Relaxed structures from a DFT study of SiH2 adsorbed on bare RuAl(110)

They can include metastable forms and reference structures, such as a clean host or a free molecule. Learned potentials proposed many of the starting structures, and made any amorphous part.

A slab (Al32H2Ru32Si), relaxed in r2SCAN+rVV10 with the first 32 atoms held:
67
Lattice="11.9071 0 0 -5.9535 8.4196 0 0 0 23" pbc="T T F"
Al 1.488 0 5
Al 4.465 0 5
Al 7.442 0 5
Al 10.419 0 5
Ru 0 2.105 5
Ru 2.977 2.105 5
Ru 5.954 2.105 5
Ru 8.93 2.105 5
Al -1.488 4.21 5
Al 1.488 4.21 5
Al 4.465 4.21 5
Al 7.442 4.21 5
Ru -2.977 6.315 5
Ru 0 6.315 5
Ru 2.977 6.315 5
Ru 5.954 6.315 5
Ru 0 0 7.105
Ru 2.977 0 7.105
Ru 5.954 0 7.105
Ru 8.93 0 7.105
Al -1.488 2.105 7.105
Al 1.488 2.105 7.105
Al 4.465 2.105 7.105
Al 7.442 2.105 7.105
Ru -2.977 4.21 7.105
Ru 0 4.21 7.105
Ru 2.977 4.21 7.105
Ru 5.954 4.21 7.105
Al -4.465 6.315 7.105
Al -1.488 6.315 7.105
Al 1.488 6.315 7.105
Al 4.465 6.315 7.105
Al -1.472 4.212 9.149
Al 1.484 0.005 9.183
Al 4.468 0.002 9.192
Al 10.421 0.001 9.191
Ru -0.001 2.105 9.188
Ru 2.972 2.099 9.188
Ru 5.958 2.112 9.205
Ru 8.93 2.104 9.202
Al 1.495 4.211 9.196
Al 4.438 4.208 9.177
Al 7.448 4.211 9.225
Ru -2.977 6.318 9.204
Ru 0.001 6.318 9.19
Ru 2.974 6.32 9.192
Ru 5.958 6.308 9.206
Al 1.488 8.415 9.185
Ru 0.017 0.023 11.283
Ru 2.954 0.017 11.279
Al 4.462 2.068 11.279
Al 7.446 2.103 11.283
Al 10.416 2.087 11.303
Al 1.484 2.151 11.285
Ru -0.035 4.215 11.266
Ru 2.998 4.211 11.341
Al -4.465 6.316 11.283
Al -1.491 6.34 11.307
Al 1.487 6.278 11.292
Al 4.468 6.356 11.282
Ru 0.018 8.403 11.282
Ru 2.963 8.406 11.282
Ru -2.924 4.21 11.358
Ru 5.892 4.21 11.41
H 4.495 4.469 12.424
Si 7.464 4.208 13.046
H 7.487 4.223 14.542

A slab (Al32H2Ru32Si), relaxed in r2SCAN+rVV10 with the first 32 atoms held:
67
Lattice="11.9071 0 0 -5.9535 8.4196 0 0 0 23" pbc="T T F"
Al 1.488 0 5
Al 4.465 0 5
Al 7.442 0 5
Al 10.419 0 5
Ru 0 2.105 5
Ru 2.977 2.105 5
Ru 5.954 2.105 5
Ru 8.93 2.105 5
Al -1.488 4.21 5
Al 1.488 4.21 5
Al 4.465 4.21 5
Al 7.442 4.21 5
Ru -2.977 6.315 5
Ru 0 6.315 5
Ru 2.977 6.315 5
Ru 5.954 6.315 5
Ru 0 0 7.105
Ru 2.977 0 7.105
Ru 5.954 0 7.105
Ru 8.93 0 7.105
Al -1.488 2.105 7.105
Al 1.488 2.105 7.105
Al 4.465 2.105 7.105
Al 7.442 2.105 7.105
Ru -2.977 4.21 7.105
Ru 0 4.21 7.105
Ru 2.977 4.21 7.105
Ru 5.954 4.21 7.105
Al -4.465 6.315 7.105
Al -1.488 6.315 7.105
Al 1.488 6.315 7.105
Al 4.465 6.315 7.105
Al 7.459 4.212 9.149
Al 1.491 0.002 9.192
Al 7.444 0.001 9.192
Al 10.414 0.005 9.183
Ru -0.005 2.099 9.188
Ru 2.981 2.111 9.205
Ru 5.954 2.104 9.202
Ru 8.93 2.105 9.188
Al -1.482 4.212 9.196
Al 1.461 4.208 9.177
Al 4.471 4.211 9.225
Ru -2.976 6.318 9.19
Ru -0.003 6.319 9.192
Ru 2.981 6.308 9.206
Ru 5.953 6.318 9.203
Al -1.488 8.415 9.185
Ru 8.948 0.024 11.282
Ru 11.884 0.017 11.279
Al 1.484 2.069 11.278
Al 4.469 2.104 11.284
Al 7.439 2.087 11.302
Al -1.493 2.151 11.284
Ru 0.021 4.211 11.341
Ru 8.895 4.215 11.266
Al -4.468 6.339 11.307
Al -1.49 6.279 11.292
Al 4.465 6.316 11.282
Al 1.491 6.356 11.282
Ru -2.959 8.403 11.281
Ru -0.014 8.406 11.282
Ru 2.916 4.21 11.41
Ru 6.007 4.21 11.358
H 1.517 4.486 12.421
Si 4.487 4.209 13.046
H 4.514 4.229 14.542

A slab (Al32H2Ru32Si), relaxed in rev-vdW-DF2 with the first 32 atoms held:
67
Lattice="11.9714 0 0 -5.9857 8.465 0 0 0 23.1242" pbc="T T F"
Al 1.496 0 5.027
Al 4.489 0 5.027
Al 7.482 0 5.027
Al 10.475 0 5.027
Ru 0 2.116 5.027
Ru 2.993 2.116 5.027
Ru 5.986 2.116 5.027
Ru 8.978 2.116 5.027
Al -1.496 4.233 5.027
Al 1.496 4.233 5.027
Al 4.489 4.233 5.027
Al 7.482 4.233 5.027
Ru -2.993 6.349 5.027
Ru 0 6.349 5.027
Ru 2.993 6.349 5.027
Ru 5.986 6.349 5.027
Ru 0 0 7.143
Ru 2.993 0 7.143
Ru 5.986 0 7.143
Ru 8.978 0 7.143
Al -1.496 2.116 7.143
Al 1.496 2.116 7.143
Al 4.489 2.116 7.143
Al 7.482 2.116 7.143
Ru -2.993 4.233 7.143
Ru 0 4.233 7.143
Ru 2.993 4.233 7.143
Ru 5.986 4.233 7.143
Al -4.489 6.349 7.143
Al -1.496 6.349 7.143
Al 1.496 6.349 7.143
Al 4.489 6.349 7.143
Al 4.489 0 9.236
Al 7.483 0.006 9.218
Al 10.475 0 9.237
Ru 0.001 2.119 9.249
Ru 2.991 2.119 9.248
Ru 5.985 2.116 9.245
Ru 8.979 2.116 9.243
Al -1.511 4.232 9.196
Al 4.504 4.233 9.196
Al 7.482 4.233 9.245
Ru -2.992 6.349 9.245
Ru 0.002 6.346 9.248
Ru 2.992 6.346 9.249
Ru 5.985 6.349 9.243
Al -4.49 8.459 9.218
Al 1.497 4.233 9.285
Ru 6.019 0.005 11.319
Ru 8.946 0.005 11.322
Al 1.498 2.137 11.345
Ru -2.916 4.231 11.329
Ru 5.909 4.234 11.329
Al 1.495 6.328 11.345
Ru -5.953 8.461 11.322
Ru -3.026 8.461 11.319
Al 4.487 2.068 11.388
Al 10.476 2.067 11.386
Al 7.482 2.174 11.378
Ru -0.067 4.234 11.409
Ru 3.06 4.231 11.409
Al 7.483 6.292 11.378
Al -1.494 6.398 11.388
Al 4.488 6.398 11.386
Si 1.496 4.233 13.247
H 1.478 3.049 14.183
H 1.514 5.417 14.182

A slab (Al32H2Ru32Si), relaxed in vdW-DF2 with the first 32 atoms held:
67
Lattice="12.2309 0 0 -6.1155 8.6486 0 0 0 23.6256" pbc="T T F"
Al 1.528 0 5.136
Al 4.586 0 5.136
Al 7.644 0 5.136
Al 10.702 0 5.136
Ru 0 2.162 5.136
Ru 3.058 2.162 5.136
Ru 6.116 2.162 5.136
Ru 9.173 2.162 5.136
Al -1.529 4.324 5.136
Al 1.529 4.324 5.136
Al 4.586 4.324 5.136
Al 7.644 4.324 5.136
Ru -3.058 6.487 5.136
Ru 0 6.487 5.136
Ru 3.058 6.487 5.136
Ru 6.116 6.487 5.136
Ru 0 0 7.298
Ru 3.058 0 7.298
Ru 6.116 0 7.298
Ru 9.173 0 7.298
Al -1.528 2.162 7.298
Al 1.529 2.162 7.298
Al 4.586 2.162 7.298
Al 7.644 2.162 7.298
Ru -3.058 4.324 7.298
Ru 0 4.324 7.298
Ru 3.058 4.324 7.298
Ru 6.116 4.324 7.298
Al -4.586 6.487 7.298
Al -1.528 6.487 7.298
Al 1.529 6.487 7.298
Al 4.586 6.487 7.298
Al 4.587 0 9.435
Al 7.645 0.006 9.419
Al 10.702 0 9.435
Ru -0.001 2.169 9.444
Ru 3.057 2.17 9.444
Ru 6.115 2.161 9.44
Ru 9.173 2.161 9.439
Al -1.547 4.324 9.397
Al 4.605 4.324 9.397
Al 7.644 4.324 9.441
Ru -3.057 6.488 9.441
Ru 0.001 6.479 9.444
Ru 3.058 6.479 9.444
Ru 6.116 6.488 9.439
Al -4.587 8.643 9.419
Al 1.529 4.324 9.496
Ru 6.144 0.006 11.57
Ru 9.146 0.007 11.573
Al 4.585 2.117 11.626
Al 10.705 2.117 11.624
Al 1.53 2.168 11.563
Al 7.643 2.22 11.62
Ru -2.983 4.322 11.579
Ru 6.041 4.327 11.579
Al 7.646 6.428 11.62
Al -1.527 6.532 11.626
Al 1.528 6.48 11.563
Al 4.584 6.532 11.624
Ru -6.088 8.642 11.573
Ru -3.086 8.643 11.569
Ru -0.052 4.326 11.691
Ru 3.109 4.322 11.691
Si 1.529 4.325 13.574
H 1.514 3.153 14.506
H 1.544 5.497 14.506

A slab (Al32H2Ru32Si), relaxed in RPBE with the first 32 atoms held:
67
Lattice="12.0857 0 0 -6.0428 8.5458 0 0 0 23.345" pbc="T T F"
Al 1.51 0 5.075
Al 4.532 0 5.075
Al 7.554 0 5.075
Al 10.575 0 5.075
Ru 0 2.137 5.075
Ru 3.022 2.137 5.075
Ru 6.043 2.137 5.075
Ru 9.064 2.137 5.075
Al -1.51 4.273 5.075
Al 1.51 4.273 5.075
Al 4.532 4.273 5.075
Al 7.554 4.273 5.075
Ru -3.022 6.41 5.075
Ru 0 6.41 5.075
Ru 3.022 6.41 5.075
Ru 6.043 6.41 5.075
Ru 0 0 7.212
Ru 3.022 0 7.212
Ru 6.043 0 7.212
Ru 9.064 0 7.212
Al -1.51 2.137 7.212
Al 1.51 2.137 7.212
Al 4.532 2.137 7.212
Al 7.554 2.137 7.212
Ru -3.022 4.273 7.212
Ru 0 4.273 7.212
Ru 3.022 4.273 7.212
Ru 6.043 4.273 7.212
Al -4.532 6.41 7.212
Al -1.51 6.41 7.212
Al 1.51 6.41 7.212
Al 4.532 6.41 7.212
Al 4.532 0 9.33
Al 7.554 0.006 9.314
Al 10.575 0 9.331
Ru 0.002 2.139 9.333
Ru 3.018 2.139 9.332
Ru 6.043 2.135 9.325
Ru 9.065 2.135 9.324
Al -1.527 4.273 9.289
Al 4.548 4.273 9.289
Al 7.554 4.273 9.338
Ru -3.021 6.411 9.325
Ru 0.004 6.407 9.333
Ru 3.019 6.407 9.333
Ru 6.043 6.411 9.324
Al -4.533 8.54 9.314
Al 1.511 4.273 9.381
Ru 2.99 -0.001 11.437
Ru 6.075 0.001 11.437
Ru 9.033 0.002 11.44
Al 1.512 2.166 11.443
Ru -2.947 4.271 11.445
Ru 5.969 4.275 11.445
Al 1.51 6.38 11.443
Ru -6.011 8.544 11.44
Al 4.535 2.089 11.468
Al 10.573 2.089 11.466
Al 7.553 2.19 11.459
Ru -0.069 4.275 11.532
Ru 3.09 4.271 11.532
Al 7.554 6.356 11.459
Al -1.513 6.457 11.468
Al 4.534 6.457 11.466
Si 1.511 4.274 13.372
H 1.494 3.096 14.32
H 1.528 5.452 14.32

A slab (Al32H2Ru32Si), relaxed in rev-vdW-DF2 with the first 32 atoms held:
67
Lattice="11.9714 0 0 -5.9857 8.465 0 0 0 23.1242" pbc="T T F"
Al 1.496 0 5.027
Al 4.489 0 5.027
Al 7.482 0 5.027
Al 10.475 0 5.027
Ru 0 2.116 5.027
Ru 2.993 2.116 5.027
Ru 5.986 2.116 5.027
Ru 8.978 2.116 5.027
Al -1.496 4.233 5.027
Al 1.496 4.233 5.027
Al 4.489 4.233 5.027
Al 7.482 4.233 5.027
Ru -2.993 6.349 5.027
Ru 0 6.349 5.027
Ru 2.993 6.349 5.027
Ru 5.986 6.349 5.027
Ru 0 0 7.143
Ru 2.993 0 7.143
Ru 5.986 0 7.143
Ru 8.978 0 7.143
Al -1.496 2.116 7.143
Al 1.496 2.116 7.143
Al 4.489 2.116 7.143
Al 7.482 2.116 7.143
Ru -2.993 4.233 7.143
Ru 0 4.233 7.143
Ru 2.993 4.233 7.143
Ru 5.986 4.233 7.143
Al -4.489 6.349 7.143
Al -1.496 6.349 7.143
Al 1.496 6.349 7.143
Al 4.489 6.349 7.143
Al 1.492 0.005 9.222
Al 4.492 0.001 9.233
Al 10.477 0.002 9.233
Ru 0 2.119 9.24
Ru 2.988 2.112 9.237
Ru 8.979 2.119 9.25
Al -1.484 4.236 9.197
Al 1.505 4.234 9.241
Al 4.467 4.231 9.225
Ru 0.001 6.35 9.241
Ru 2.989 6.352 9.24
Al 1.496 8.462 9.223
Ru 5.99 2.126 9.252
Al 7.485 4.234 9.274
Ru 5.989 6.34 9.252
Ru -2.993 6.35 9.252
Ru 0.019 0.03 11.32
Ru 2.967 0.015 11.316
Ru -0.037 4.237 11.308
Ru 0.022 8.44 11.318
Ru 2.975 8.452 11.318
Al 4.492 2.066 11.359
Al 7.482 2.107 11.353
Al 10.465 2.101 11.394
Al 1.496 2.168 11.376
Ru -2.949 4.235 11.402
Ru 3.031 4.231 11.382
Al 1.501 6.303 11.382
Al -4.496 6.36 11.353
Al -1.503 6.372 11.397
Al 4.496 6.4 11.361
Ru 5.916 4.231 11.471
H 4.518 4.378 12.524
Si 7.507 4.233 13.116
H 7.522 4.247 14.623

A slab (Al32H2Ru32Si), relaxed in vdW-DF2 with the first 32 atoms held:
67
Lattice="12.2309 0 0 -6.1155 8.6486 0 0 0 23.6256" pbc="T T F"
Al 1.528 0 5.136
Al 4.586 0 5.136
Al 7.644 0 5.136
Al 10.702 0 5.136
Ru 0 2.162 5.136
Ru 3.058 2.162 5.136
Ru 6.116 2.162 5.136
Ru 9.173 2.162 5.136
Al -1.529 4.324 5.136
Al 1.529 4.324 5.136
Al 4.586 4.324 5.136
Al 7.644 4.324 5.136
Ru -3.058 6.487 5.136
Ru 0 6.487 5.136
Ru 3.058 6.487 5.136
Ru 6.116 6.487 5.136
Ru 0 0 7.298
Ru 3.058 0 7.298
Ru 6.116 0 7.298
Ru 9.173 0 7.298
Al -1.528 2.162 7.298
Al 1.529 2.162 7.298
Al 4.586 2.162 7.298
Al 7.644 2.162 7.298
Ru -3.058 4.324 7.298
Ru 0 4.324 7.298
Ru 3.058 4.324 7.298
Ru 6.116 4.324 7.298
Al -4.586 6.487 7.298
Al -1.528 6.487 7.298
Al 1.529 6.487 7.298
Al 4.586 6.487 7.298
Al 1.523 0.004 9.422
Al 4.59 0.001 9.432
Al 10.704 0.003 9.432
Ru 0 2.164 9.433
Ru 3.052 2.158 9.431
Ru 9.173 2.168 9.448
Al -1.513 4.327 9.394
Al 1.538 4.325 9.44
Al 4.56 4.322 9.42
Ru 0.002 6.488 9.436
Ru 3.054 6.487 9.437
Al 1.528 8.644 9.424
Ru 6.12 2.179 9.451
Al 7.647 4.326 9.485
Ru -3.058 6.484 9.45
Ru 6.118 6.47 9.453
Ru 0.02 0.035 11.571
Ru 3.034 0.012 11.565
Al 4.59 2.1 11.592
Al 7.637 2.144 11.588
Al 10.696 2.148 11.631
Al 1.532 2.218 11.615
Ru -0.034 4.328 11.557
Ru 3.103 4.317 11.638
Al 1.538 6.437 11.624
Al -4.597 6.504 11.586
Al -1.534 6.503 11.636
Al 4.591 6.557 11.591
Ru 0.019 8.617 11.568
Ru 3.039 8.64 11.568
Ru -3.024 4.323 11.675
Ru 6.037 4.323 11.755
H 4.602 4.677 12.766
Si 7.664 4.32 13.409
H 7.692 4.346 14.907

A slab (Al32H2Ru32Si), relaxed in RPBE with the first 32 atoms held:
67
Lattice="12.0857 0 0 -6.0428 8.5458 0 0 0 23.345" pbc="T T F"
Al 1.51 0 5.075
Al 4.532 0 5.075
Al 7.554 0 5.075
Al 10.575 0 5.075
Ru 0 2.137 5.075
Ru 3.022 2.137 5.075
Ru 6.043 2.137 5.075
Ru 9.064 2.137 5.075
Al -1.51 4.273 5.075
Al 1.51 4.273 5.075
Al 4.532 4.273 5.075
Al 7.554 4.273 5.075
Ru -3.022 6.41 5.075
Ru 0 6.41 5.075
Ru 3.022 6.41 5.075
Ru 6.043 6.41 5.075
Ru 0 0 7.212
Ru 3.022 0 7.212
Ru 6.043 0 7.212
Ru 9.064 0 7.212
Al -1.51 2.137 7.212
Al 1.51 2.137 7.212
Al 4.532 2.137 7.212
Al 7.554 2.137 7.212
Ru -3.022 4.273 7.212
Ru 0 4.273 7.212
Ru 3.022 4.273 7.212
Ru 6.043 4.273 7.212
Al -4.532 6.41 7.212
Al -1.51 6.41 7.212
Al 1.51 6.41 7.212
Al 4.532 6.41 7.212
Al 1.506 0.005 9.319
Al 4.535 0.001 9.329
Al 10.577 0.002 9.328
Ru -0.001 2.138 9.32
Ru 3.018 2.131 9.319
Ru 6.048 2.146 9.337
Ru 9.063 2.138 9.334
Al -1.497 4.276 9.288
Al 1.519 4.274 9.335
Al 4.507 4.272 9.314
Ru -3.023 6.412 9.336
Ru 0.001 6.411 9.323
Ru 3.019 6.414 9.323
Ru 6.047 6.401 9.338
Al 1.51 8.542 9.321
Al 7.559 4.274 9.366
Ru 0.018 0.025 11.439
Ru 2.997 0.015 11.435
Al 4.532 2.093 11.448
Ru -0.038 4.278 11.425
Al 4.536 6.454 11.447
Ru 0.02 8.525 11.438
Ru 3.006 8.532 11.438
Al 7.556 2.133 11.451
Al 10.57 2.12 11.473
Al 1.507 2.185 11.454
Ru -2.973 4.274 11.526
Ru 3.054 4.271 11.501
Al -4.536 6.414 11.451
Al -1.515 6.433 11.477
Al 1.513 6.368 11.463
Ru 5.975 4.272 11.58
H 4.564 4.496 12.606
Si 7.571 4.272 13.232
H 7.593 4.291 14.742
